Relaxed structures from a DFT study of one Sb atom on free-standing monolayer GaS with one S vacancy in the upper face

They can include metastable forms and reference structures, such as a clean host or a free molecule. Learned potentials proposed many of the starting structures, and made any amorphous part.

A slab (Ga32S31Sb, net moment 1 μB), relaxed in r2SCAN+rVV10:
64
Lattice="14.3082 0 0 -7.1541 12.3913 0 0 0 19" pbc="T T F"
S 5.362 3.097 7.049
S 8.943 3.097 7.05
S -3.573 6.199 7.048
S 3.569 6.199 7.048
S 7.152 6.198 7.05
S -0.002 12.385 7.048
S 3.567 0 7.106
S 10.738 0 7.103
S -1.786 3.091 7.104
S 1.782 3.091 7.106
S -0.002 6.19 7.088
S -5.371 9.301 7.103
S -1.796 9.297 7.088
S 1.792 9.297 7.088
S 5.367 9.301 7.103
S 14.306 0 7.274
Ga 5.379 1.038 8.135
Ga 8.926 1.037 8.134
Ga 3.587 4.142 8.135
Ga 7.152 4.131 8.121
Ga 10.718 4.142 8.134
Ga 5.36 7.214 8.134
Ga 8.945 7.214 8.134
Ga 1.83 1.058 8.238
Ga 12.472 1.059 8.237
Ga -0.002 4.132 8.177
Ga -1.796 7.225 8.151
Ga 1.792 7.225 8.151
Ga -3.578 10.325 8.177
Ga -0.002 10.333 8.151
Ga 3.574 10.326 8.177
Ga 7.152 10.273 8.237
Ga 5.409 1.038 10.569
Ga 8.897 1.037 10.568
Ga -0.002 4.138 10.614
Ga 7.152 4.131 10.56
Ga 3.602 4.167 10.569
Ga 10.704 4.167 10.569
Ga -1.796 7.225 10.59
Ga 1.792 7.225 10.59
Ga 5.346 7.189 10.568
Ga 8.959 7.189 10.569
Ga -3.573 10.322 10.614
Ga -0.002 10.333 10.59
Ga 3.57 10.323 10.613
Ga 1.919 1.109 10.7
Ga 12.387 1.108 10.698
Ga 7.152 10.176 10.698
S 5.374 3.104 11.639
S 8.931 3.104 11.638
S 7.152 6.185 11.638
S 7.153 0 11.672
S -1.846 3.2 11.69
S 1.843 3.201 11.69
S -0.002 6.21 11.663
S 3.576 6.196 11.672
S 10.729 6.196 11.671
S -5.308 9.195 11.69
S 5.304 9.195 11.69
S -1.779 9.287 11.663
S 1.775 9.287 11.662
S -3.462 12.389 11.69
S 3.459 12.389 11.69
Sb -0.001 0.001 11.952

A slab (Ga32S31Sb, net moment 1 μB), relaxed in r2SCAN+rVV10:
64
Lattice="14.3082 0 0 -7.1541 12.3913 0 0 0 19" pbc="T T F"
S 10.707 6.183 6.848
S 1.746 3.079 6.889
S 5.325 3.075 6.87
S 8.904 3.078 6.859
S 12.489 3.078 6.884
S -0.025 6.187 6.876
S 3.543 6.178 6.872
S 7.116 6.174 6.859
S -1.81 9.278 6.876
S 1.77 9.284 6.88
S 5.353 9.283 6.917
S 8.909 9.279 6.885
S -3.617 12.366 6.889
S -0.033 12.373 6.873
S 3.561 12.387 6.917
S 7.094 12.357 6.908
Ga 1.729 1 7.926
Ga 5.333 1.013 7.945
Ga 8.905 1.022 7.95
Ga 3.542 4.114 7.945
Ga 7.119 4.111 7.937
Ga 10.691 4.121 7.926
Ga -1.821 7.211 7.945
Ga 5.336 7.203 7.949
Ga 8.913 7.2 7.926
Ga 12.492 1.036 8.023
Ga -0.043 4.126 7.953
Ga 1.763 7.218 7.952
Ga -3.604 10.293 7.953
Ga -0.023 10.311 7.953
Ga 3.554 10.314 7.968
Ga 7.141 10.302 8.024
Ga 1.753 1.014 10.365
Ga 5.341 1.016 10.384
Ga 8.896 1.028 10.386
Ga -0.048 4.14 10.389
Ga 3.55 4.12 10.384
Ga 7.115 4.109 10.377
Ga 10.675 4.144 10.359
Ga -1.82 7.212 10.387
Ga 1.767 7.224 10.392
Ga 5.338 7.192 10.386
Ga 8.925 7.175 10.359
Ga -3.594 10.282 10.389
Ga -0.016 10.312 10.392
Ga 3.563 10.319 10.398
Ga 12.538 1.085 10.474
Ga 7.207 10.317 10.475
S 1.745 3.08 11.448
S -3.616 12.365 11.448
S 10.681 0 11.457
S 5.325 3.076 11.459
S 8.903 3.091 11.453
S 12.444 3.183 11.466
S -0.021 6.199 11.464
S 3.542 6.172 11.474
S 7.127 6.166 11.452
S 10.701 6.179 11.459
S 8.977 9.187 11.466
S -1.798 9.276 11.464
S 1.773 9.286 11.47
S 5.339 9.251 11.457
S -0.038 12.375 11.474
Sb 7.074 12.346 12.152

A slab (Ga32S31Sb, net moment 1 μB), relaxed in r2SCAN+rVV10:
64
Lattice="14.3082 0 0 -7.1541 12.3913 0 0 0 19" pbc="T T F"
Sb -7.064 12.345 5.987
S 3.604 0.007 8.348
S 1.788 3.138 8.344
S 5.328 9.269 8.34
S 8.952 9.261 8.343
S 7.174 0.008 8.418
S -1.77 3.072 8.437
S 5.377 3.101 8.395
S 8.963 3.085 8.412
S -0.015 6.2 8.393
S 3.564 6.201 8.39
S 7.156 6.181 8.394
S 10.735 6.172 8.417
S -1.802 9.301 8.385
S 1.776 9.303 8.393
S -7.105 12.36 8.437
S 3.608 12.388 8.436
Ga -3.595 10.334 9.45
Ga 5.375 1.035 9.472
Ga 8.961 1.029 9.509
Ga 1.904 1.116 9.485
Ga 0.015 4.147 9.5
Ga 3.58 4.138 9.457
Ga 7.171 4.119 9.479
Ga 10.742 4.115 9.509
Ga -1.794 7.24 9.476
Ga 1.77 7.238 9.469
Ga 5.36 7.218 9.455
Ga 8.945 7.216 9.47
Ga 7.139 10.178 9.479
Ga -0.014 10.324 9.477
Ga 3.571 10.304 9.497
Ga 12.495 1.046 9.586
Ga 5.302 1.041 11.914
Ga 9.028 1.013 11.949
Ga 1.495 1.097 11.936
Ga 3.569 4.131 11.897
Ga 7.181 4.113 11.917
Ga 10.79 4.066 11.949
Ga -0.005 4.153 11.945
Ga 1.758 7.247 11.909
Ga 5.362 7.233 11.895
Ga -1.822 7.262 11.913
Ga 8.903 7.275 11.912
Ga -0.045 10.339 11.914
Ga 3.558 10.32 11.943
Ga -3.672 10.379 11.887
Ga 6.956 10.542 11.934
Ga 13.067 0.72 11.967
S 3.411 0.057 12.92
S -1.708 2.977 12.947
S 8.811 9.402 12.921
S 3.729 12.384 12.943
S 7.139 0.015 12.963
S 5.362 3.106 12.971
S 8.968 3.083 13.008
S 1.795 3.156 13.013
S -0.035 6.234 12.989
S 3.562 6.205 12.95
S 7.145 6.191 12.971
S 10.71 6.201 12.961
S -1.872 9.342 12.963
S 1.74 9.306 12.988
S 5.32 9.259 13.01

A slab (Ga32S31Sb, net moment 1 μB), relaxed in r2SCAN+rVV10:
64
Lattice="14.3082 0 0 -7.1541 12.3913 0 0 0 19" pbc="T T F"
Sb 6.139 10.735 6.206
S 7.039 12.259 8.044
S 10.656 0.028 8.106
S -1.792 3.113 8.107
S 5.35 3.082 8.148
S 0.021 6.194 8.138
S 3.579 6.175 8.148
S 7.185 6.178 8.129
S -5.305 9.26 8.107
S -1.77 9.29 8.147
S 1.783 9.309 8.133
S 7.133 0.012 8.186
S 1.764 3.047 8.17
S 8.929 3.098 8.158
S -3.553 6.188 8.152
S 5.34 9.347 8.158
S -3.59 12.362 8.186
Ga 12.454 1.044 9.182
Ga -0.014 4.13 9.234
Ga 3.56 4.093 9.234
Ga 7.138 4.111 9.227
Ga 10.735 4.122 9.217
Ga 5.397 7.149 9.194
Ga -1.761 7.228 9.225
Ga 1.793 7.243 9.218
Ga 8.979 7.222 9.225
Ga -0.004 10.329 9.237
Ga 3.499 10.401 9.232
Ga 1.767 0.972 9.258
Ga 5.341 1.029 9.26
Ga 8.916 1.05 9.264
Ga 7.275 10.233 9.317
Ga -3.55 10.284 9.262
Ga 12.792 1.102 11.64
Ga 1.168 0.73 11.677
Ga 5.262 1.022 11.695
Ga 8.975 1.059 11.699
Ga 3.518 4.073 11.671
Ga 7.118 4.118 11.667
Ga 10.734 4.132 11.654
Ga 0.006 4.161 11.675
Ga 8.957 7.233 11.662
Ga -1.759 7.25 11.668
Ga 1.813 7.273 11.654
Ga 5.405 7.312 11.651
Ga -3.562 10.32 11.702
Ga 0.027 10.346 11.676
Ga 3.64 10.405 11.665
Ga 7.354 10.538 11.75
S 3.373 0.013 12.646
S 7.137 0.019 12.736
S 10.886 0.079 12.69
S 1.715 2.991 12.662
S -1.788 3.146 12.743
S 8.932 3.13 12.746
S -3.555 6.2 12.719
S 0.039 6.236 12.736
S 3.606 6.216 12.673
S 7.146 6.207 12.706
S 1.854 9.344 12.725
S 5.469 9.409 12.676
S 5.328 3.094 12.753
S -5.312 9.25 12.794
S -1.748 9.308 12.757

A slab (Ga32S31Sb, net moment 1 μB), relaxed in r2SCAN+rVV10:
64
Lattice="14.3082 0 0 -7.1541 12.3913 0 0 0 19" pbc="T T F"
Sb 5.164 11.251 5.556
S 0.005 0.004 8.649
S 10.723 0 8.83
S -1.786 3.106 8.824
S 1.789 3.105 8.828
S 0.002 6.204 8.826
S -5.359 9.294 8.824
S -1.781 9.293 8.826
S 1.784 9.292 8.823
S 5.361 9.289 8.829
S -3.572 12.39 8.828
S 7.155 0.007 8.864
S 5.369 3.101 8.853
S 8.941 3.1 8.852
S 3.582 6.195 8.864
S 7.154 6.195 8.852
S 10.729 6.196 8.862
Ga 1.741 1.007 9.836
Ga 12.572 1.006 9.829
Ga 7.156 10.387 9.829
Ga 5.355 1.035 9.923
Ga 8.952 1.038 9.928
Ga 0.001 4.142 9.9
Ga 3.573 4.122 9.923
Ga 7.156 4.133 9.931
Ga 10.738 4.121 9.92
Ga -1.78 7.234 9.913
Ga 1.784 7.235 9.913
Ga 5.374 7.236 9.927
Ga 8.937 7.24 9.92
Ga -3.567 10.323 9.9
Ga 0.002 10.32 9.913
Ga 3.568 10.322 9.899
Ga 1.566 0.905 12.292
Ga 12.749 0.901 12.287
Ga 0.001 4.125 12.336
Ga -3.582 10.332 12.336
Ga 3.584 10.331 12.334
Ga 7.154 10.593 12.286
Ga 5.324 1.035 12.36
Ga 8.984 1.037 12.364
Ga 3.558 4.095 12.36
Ga 7.156 4.133 12.372
Ga 10.753 4.094 12.358
Ga -1.783 7.233 12.353
Ga 1.785 7.233 12.354
Ga 5.389 7.264 12.363
Ga 8.921 7.268 12.358
Ga 0.001 10.323 12.354
S 3.465 0.009 13.377
S 7.154 0.003 13.413
S 10.847 0.009 13.373
S 1.739 2.998 13.377
S 12.572 2.995 13.373
S 5.357 3.094 13.442
S 8.954 3.096 13.444
S -3.578 6.196 13.408
S 0.001 6.185 13.427
S 3.579 6.196 13.413
S 7.157 6.209 13.444
S -1.798 9.301 13.427
S 1.8 9.301 13.428
S 5.431 9.391 13.373
S 8.878 9.392 13.373

A slab (Ga32S31Sb, net moment 1 μB), relaxed in r2SCAN+rVV10:
64
Lattice="14.3082 0 0 -7.1541 12.3913 0 0 0 19" pbc="T T F"
S 13.776 0.31 6.034
Ga 12.307 1.157 7.315
S -1.893 3.436 7.722
S 3.236 12.311 7.728
S 1.826 3.113 8.135
S 8.886 3.13 8.111
S -0.019 6.233 8.149
S 1.745 9.289 8.149
S 5.372 9.257 8.144
S 3.492 0.007 8.244
S 7.044 0.021 8.199
S 5.335 3.098 8.231
S 3.569 6.202 8.17
S 7.139 6.225 8.232
S 10.655 6.28 8.204
S -1.867 9.337 8.209
S 8.888 9.367 8.253
Ga 8.929 1.039 9.124
Ga -0.055 4.093 9.091
Ga 10.719 4.137 9.125
Ga 3.579 10.388 9.097
Ga 1.775 7.234 9.228
Ga -1.814 7.254 9.234
Ga -0.036 10.333 9.233
Sb 13.725 0.34 9.308
Ga 5.293 1.032 9.311
Ga 7.138 4.141 9.26
Ga 3.553 4.163 9.271
Ga 5.326 7.234 9.275
Ga 8.904 7.293 9.317
Ga 1.843 1.158 9.362
Ga 7.07 10.217 9.384
Ga -3.632 10.357 9.352
Ga 9.092 1.005 11.567
Ga 10.831 4.009 11.569
Ga 0.012 4.067 11.567
Ga 3.629 10.338 11.573
Ga 3.599 4.139 11.715
Ga 7.199 4.107 11.691
Ga -1.769 7.213 11.661
Ga 1.808 7.212 11.657
Ga 5.37 7.209 11.719
Ga 0.018 10.311 11.661
Ga 5.407 1.014 11.751
Ga 2.062 1.135 11.779
Ga 8.974 7.208 11.756
Ga 7.191 10.092 11.809
Ga -3.569 10.318 11.807
Ga 13.136 0.658 11.943
S -1.677 2.915 12.615
S 3.774 12.378 12.618
S 7.28 0.001 12.699
S 9.029 3.046 12.677
S 0.014 6.135 12.676
S 10.791 6.083 12.699
S 1.838 9.302 12.679
S 5.402 3.099 12.784
S 1.788 3.156 12.834
S 3.578 6.193 12.791
S 7.17 6.165 12.788
S -1.742 9.263 12.784
S 5.306 9.262 12.84
S -5.299 9.242 12.966
S -3.491 12.36 12.964

A slab (Ga32S31Sb, net moment 1 μB), relaxed in r2SCAN+rVV10:
64
Lattice="14.3082 0 0 -7.1541 12.3913 0 0 0 19" pbc="T T F"
S 0.271 0.115 5.822
Sb 7.124 12.382 8.072
S 10.641 0.01 8.533
S -1.845 3.234 8.494
S 1.81 3.168 8.524
S 0.004 6.227 8.541
S -5.282 9.179 8.494
S 5.322 9.206 8.531
S -1.767 9.29 8.543
S 1.788 9.298 8.545
S -3.516 12.382 8.529
S 7.142 0.004 8.569
S 5.36 3.096 8.581
S 8.923 3.104 8.583
S 3.571 6.188 8.568
S 7.148 6.176 8.586
S 10.726 6.196 8.569
Ga 7.206 10.21 9.445
Ga 12.44 1.15 9.464
Ga 1.875 1.094 9.554
Ga -0.011 4.163 9.6
Ga -1.787 7.234 9.628
Ga 1.788 7.241 9.631
Ga -3.564 10.306 9.6
Ga 0.006 10.325 9.632
Ga 3.577 10.327 9.606
Ga 5.374 1.032 9.653
Ga 8.906 1.041 9.655
Ga 3.579 4.144 9.652
Ga 7.14 4.121 9.666
Ga 10.702 4.16 9.653
Ga 5.352 7.192 9.655
Ga 8.949 7.192 9.654
Ga 12.715 0.976 11.928
Ga 7.186 10.458 11.916
Ga 1.461 0.864 11.991
Ga -0.013 4.138 12.037
Ga -3.588 10.319 12.037
Ga 3.596 10.338 12.035
Ga 5.305 1.028 12.087
Ga 8.966 1.038 12.088
Ga 3.543 4.086 12.086
Ga 7.137 4.117 12.108
Ga 10.731 4.106 12.087
Ga -1.79 7.233 12.069
Ga 1.79 7.238 12.071
Ga 5.377 7.235 12.089
Ga 8.922 7.233 12.088
Ga 0.004 10.329 12.071
S 3.421 -0.001 13.056
S 7.141 0 13.145
S 10.863 0.022 13.059
S 1.712 2.984 13.061
S 12.555 3.025 13.089
S -3.576 6.195 13.149
S 0 6.194 13.137
S 3.566 6.186 13.147
S -1.799 9.305 13.136
S 1.813 9.312 13.137
S 5.439 9.38 13.07
S 8.893 9.355 13.097
S 5.335 3.082 13.177
S 8.943 3.091 13.178
S 7.147 6.193 13.178

A slab (Ga32S31Sb, net moment 1 μB), relaxed in r2SCAN+rVV10:
64
Lattice="14.3082 0 0 -7.1541 12.3913 0 0 0 19" pbc="T T F"
S 7.15 11.057 6.352
Sb -0.001 0.993 6.615
S 3.528 0.019 7.944
S 10.777 0.019 7.945
S -1.769 9.314 7.945
S 1.765 9.314 7.945
S 7.153 0.027 8.005
S 5.354 3.118 8.015
S 8.951 3.119 8.015
S 1.818 3.25 8.039
S -1.822 3.25 8.039
S -3.566 6.187 8.015
S 3.563 6.186 8.015
S 7.152 6.157 8.011
S -0.002 6.277 7.984
S -5.247 9.126 7.986
S 5.242 9.125 7.986
Ga 7.151 10.329 8.541
Ga 1.62 1.07 8.857
Ga 12.686 1.071 8.855
Ga 5.322 1.043 9.049
Ga 8.983 1.044 9.049
Ga -3.554 10.332 9.01
Ga -0.002 10.336 9.048
Ga 3.55 10.332 9.01
Ga 7.152 4.115 9.104
Ga 3.614 4.178 9.139
Ga 10.691 4.179 9.139
Ga -0.002 4.256 9.091
Ga 5.355 7.142 9.113
Ga 8.949 7.143 9.113
Ga -1.798 7.275 9.07
Ga 1.794 7.275 9.07
Ga 7.153 10.709 11.122
Ga 1.524 0.921 11.342
Ga 12.778 0.924 11.34
Ga -3.57 10.356 11.426
Ga 3.567 10.356 11.426
Ga 5.311 1.056 11.486
Ga 8.993 1.057 11.486
Ga -0.002 4.184 11.508
Ga 5.393 7.231 11.527
Ga 8.911 7.231 11.526
Ga -1.796 7.267 11.518
Ga 1.792 7.267 11.518
Ga -0.002 10.339 11.49
Ga 3.572 4.129 11.562
Ga 7.152 4.135 11.554
Ga 10.731 4.13 11.562
S 5.491 9.445 12.318
S 8.814 9.444 12.319
S 10.885 0.036 12.45
S 3.42 0.036 12.45
S 7.152 0.026 12.53
S -1.731 2.998 12.488
S 1.726 2.997 12.487
S 5.355 3.089 12.623
S 8.949 3.089 12.623
S -3.572 6.229 12.617
S -0.002 6.237 12.603
S 3.568 6.228 12.617
S 7.152 6.205 12.648
S -1.813 9.342 12.576
S 1.81 9.342 12.576

A slab (Ga32S31Sb, net moment 1 μB), relaxed in r2SCAN+rVV10:
64
Lattice="14.3082 0 0 -7.1541 12.3913 0 0 0 19" pbc="T T F"
Sb 13.278 0.583 6.285
S -6.242 11.866 7.205
S 1.734 3.073 7.944
S 5.36 9.354 7.944
S -0.006 6.208 7.99
S 3.567 6.202 8.031
S -1.73 9.259 8.016
S 1.774 9.293 7.99
S 7.133 0.018 8.064
S 10.499 0.037 8.072
S 5.349 3.098 8.051
S 8.87 3.14 8.091
S 12.373 3.278 8.07
S 7.146 6.21 8.051
S 10.706 6.204 8.064
S -5.25 9.143 8.053
S -3.39 12.367 8.054
Ga 12.508 1.038 8.74
Ga 1.801 0.917 8.847
Ga 7.262 10.373 8.846
Ga 3.53 4.106 9.067
Ga -0.031 4.153 9.054
Ga -1.785 7.21 9.113
Ga 1.766 7.241 9.08
Ga 5.364 7.282 9.067
Ga -3.495 10.278 9.092
Ga 0.017 10.332 9.114
Ga 3.542 10.341 9.054
Ga 5.419 1.06 9.184
Ga 8.821 1.093 9.196
Ga 7.091 4.167 9.157
Ga 10.619 4.203 9.195
Ga 8.946 7.167 9.183
Ga 1.496 0.822 11.334
Ga 12.706 0.924 11.267
Ga 7.19 10.686 11.333
Ga -0.018 4.127 11.474
Ga 3.522 4.08 11.507
Ga 1.768 7.24 11.518
Ga 5.382 7.302 11.507
Ga -3.553 10.312 11.513
Ga 3.571 10.344 11.474
Ga 5.335 1.054 11.601
Ga 8.906 1.082 11.611
Ga 10.671 4.137 11.61
Ga 7.102 4.161 11.605
Ga -1.792 7.219 11.561
Ga 8.909 7.244 11.6
Ga 0.006 10.334 11.562
S 5.471 9.462 12.449
S 3.424 0.012 12.485
S 10.845 0.046 12.455
S 1.696 2.923 12.45
S 12.537 2.975 12.455
S 3.57 6.2 12.545
S 8.856 9.42 12.484
S 0.005 6.165 12.608
S -1.784 9.291 12.633
S 1.818 9.304 12.608
S 5.299 3.118 12.664
S 8.891 3.128 12.715
S -3.581 6.22 12.681
S 7.104 6.244 12.664
S -0.024 12.382 12.682

A slab (Ga32S31Sb, net moment 1 μB), relaxed in r2SCAN+rVV10:
64
Lattice="14.3082 0 0 -7.1541 12.3913 0 0 0 19" pbc="T T F"
S 12.973 0.766 6.224
Sb -6.547 12.039 6.944
S 1.823 3.22 8.031
S 5.277 9.202 8.029
S 5.389 3.092 8.148
S 8.931 3.103 8.131
S -1.834 3.317 8.098
S -3.579 6.2 8.134
S 0.003 6.249 8.072
S 3.587 6.19 8.132
S 7.17 6.177 8.148
S -1.767 9.28 8.106
S 1.743 9.262 8.072
S 3.36 12.319 8.096
S -0.007 12.39 8.133
S -5.283 9.167 8.151
S -3.429 12.381 8.152
Ga 12.519 1.03 8.463
Ga 1.751 1.056 8.835
Ga 7.116 10.342 8.836
Ga 0.033 4.209 9.142
Ga 3.525 10.257 9.14
Ga 8.873 1.057 9.236
Ga 3.6 4.135 9.197
Ga 7.162 4.125 9.233
Ga 10.675 4.175 9.236
Ga -1.781 7.228 9.196
Ga 1.783 7.231 9.183
Ga 5.373 7.206 9.196
Ga -3.531 10.298 9.186
Ga 0.002 10.319 9.195
Ga 5.43 1.046 9.256
Ga 8.963 7.164 9.256
Ga 12.826 0.853 11.113
Ga 1.657 0.981 11.351
Ga 7.132 10.473 11.352
Ga 8.959 1.052 11.646
Ga 0.034 4.15 11.553
Ga 3.59 4.1 11.63
Ga 10.724 4.104 11.647
Ga -1.781 7.222 11.643
Ga 1.786 7.229 11.628
Ga 5.399 7.233 11.63
Ga -3.565 10.318 11.598
Ga 0.008 10.321 11.642
Ga 3.576 10.285 11.551
Ga 5.381 1.045 11.676
Ga 7.172 4.12 11.684
Ga 8.939 7.209 11.677
S 10.94 0.031 12.388
S 12.597 2.898 12.389
S 3.446 0.028 12.569
S 1.755 2.986 12.582
S 5.445 9.379 12.581
S 8.851 9.394 12.567
S -3.551 6.182 12.747
S 0.008 6.172 12.709
S 3.583 6.192 12.689
S -1.795 9.296 12.718
S 1.812 9.298 12.709
S 0.024 12.374 12.747
S 5.365 3.099 12.758
S 8.965 3.084 12.776
S 7.152 6.196 12.758

A slab (Ga32S31Sb, net moment 1 μB), relaxed in r2SCAN+rVV10:
64
Lattice="14.3082 0 0 -7.1541 12.3913 0 0 0 19" pbc="T T F"
S -5.25 9.178 6.655
S -6.99 12.296 6.723
S -3.42 12.348 6.654
S 1.784 3.168 6.772
S 3.577 6.195 6.817
S 5.302 9.261 6.772
S 7.273 0.004 6.921
S 5.395 3.097 6.852
S 10.787 6.09 6.921
S 0.009 6.154 6.923
S 7.17 6.169 6.852
S -1.723 9.255 6.852
S 1.828 9.305 6.923
S 8.999 3.064 6.966
S 10.842 0.012 7.061
S 12.564 2.995 7.061
Ga 1.985 1.048 7.704
Ga 7.239 10.148 7.704
Ga -3.556 10.313 7.805
Ga 5.408 1.01 7.887
Ga 3.581 4.138 7.891
Ga 1.813 7.214 7.946
Ga 5.361 7.22 7.891
Ga 8.983 7.202 7.886
Ga 12.779 0.882 7.974
Ga 0.041 4.103 8.035
Ga 7.172 4.119 7.953
Ga -1.77 7.209 7.97
Ga 0.025 10.319 7.97
Ga 3.621 10.304 8.035
Ga 9.006 1.033 8.092
Ga 10.762 4.075 8.092
Ga 1.891 1.19 10.115
Ga 7.068 10.158 10.115
Ga 5.295 1.031 10.326
Ga 3.562 4.174 10.336
Ga 5.32 7.219 10.336
Ga 8.908 7.289 10.325
Ga -3.642 10.362 10.257
Sb 13.772 0.309 10.374
Ga 7.134 4.142 10.387
Ga 1.772 7.237 10.378
Ga -1.821 7.253 10.401
Ga -0.039 10.341 10.401
Ga 8.887 1.047 10.529
Ga -0.037 4.13 10.492
Ga 10.69 4.171 10.529
Ga 3.558 10.357 10.492
S 3.463 0.02 11.352
S 1.824 3.102 11.432
S 5.325 3.1 11.405
S 7.131 6.229 11.405
S -1.876 9.343 11.41
S 5.379 9.26 11.432
S 8.867 9.381 11.352
S 7.022 0.014 11.47
S -0.01 6.246 11.472
S 3.561 6.205 11.45
S 10.652 6.302 11.47
S 1.739 9.277 11.472
S 8.879 3.134 11.555
S -1.855 3.437 11.816
S 3.25 12.278 11.816
Ga 12.34 1.136 12.346

A slab (Ga32S31), relaxed in r2SCAN+rVV10:
63
Lattice="14.3082 0 0 -7.1541 12.3913 0 0 0 19" pbc="T T F"
S 7.125 12.376 7.106
S 1.757 3.088 7.281
S 5.338 3.083 7.303
S 8.912 3.083 7.303
S 12.493 3.089 7.28
S -0.029 6.188 7.281
S 3.551 6.179 7.316
S 7.125 6.178 7.303
S 10.7 6.179 7.316
S -1.811 9.275 7.281
S 1.754 9.275 7.281
S 5.331 9.277 7.281
S 8.92 9.277 7.281
S -3.603 12.372 7.281
S -0.029 12.379 7.316
S 3.544 12.372 7.281
Ga 1.709 0.989 8.289
Ga 12.542 0.988 8.285
Ga 7.125 10.369 8.286
Ga 5.324 1.018 8.375
Ga 8.925 1.018 8.375
Ga -0.029 4.126 8.355
Ga 3.542 4.104 8.374
Ga 7.125 4.115 8.382
Ga 10.707 4.105 8.374
Ga -1.811 7.217 8.369
Ga 1.753 7.217 8.369
Ga 5.343 7.222 8.374
Ga 8.907 7.222 8.374
Ga -3.597 10.306 8.355
Ga -0.029 10.303 8.369
Ga 3.539 10.305 8.355
Ga 1.525 0.883 10.745
Ga 12.718 0.889 10.742
Ga 7.127 10.571 10.743
Ga 5.292 1.018 10.812
Ga 8.957 1.018 10.812
Ga -0.028 4.109 10.79
Ga 3.526 4.076 10.812
Ga 7.125 4.115 10.823
Ga 10.723 4.078 10.811
Ga -1.813 7.216 10.808
Ga 1.755 7.216 10.808
Ga 5.359 7.249 10.812
Ga 8.891 7.249 10.811
Ga -3.612 10.315 10.79
Ga -0.029 10.305 10.809
Ga 3.555 10.314 10.79
S 1.708 2.979 11.828
S 12.541 2.981 11.828
S 5.402 9.373 11.828
S 8.85 9.372 11.828
S -3.723 12.384 11.828
S 3.664 12.384 11.828
S 5.326 3.077 11.894
S 8.923 3.077 11.894
S -0.029 6.169 11.883
S 3.551 6.178 11.863
S 7.125 6.191 11.893
S 10.699 6.179 11.863
S -1.828 9.284 11.883
S 1.771 9.285 11.883
S -0.029 12.379 11.863
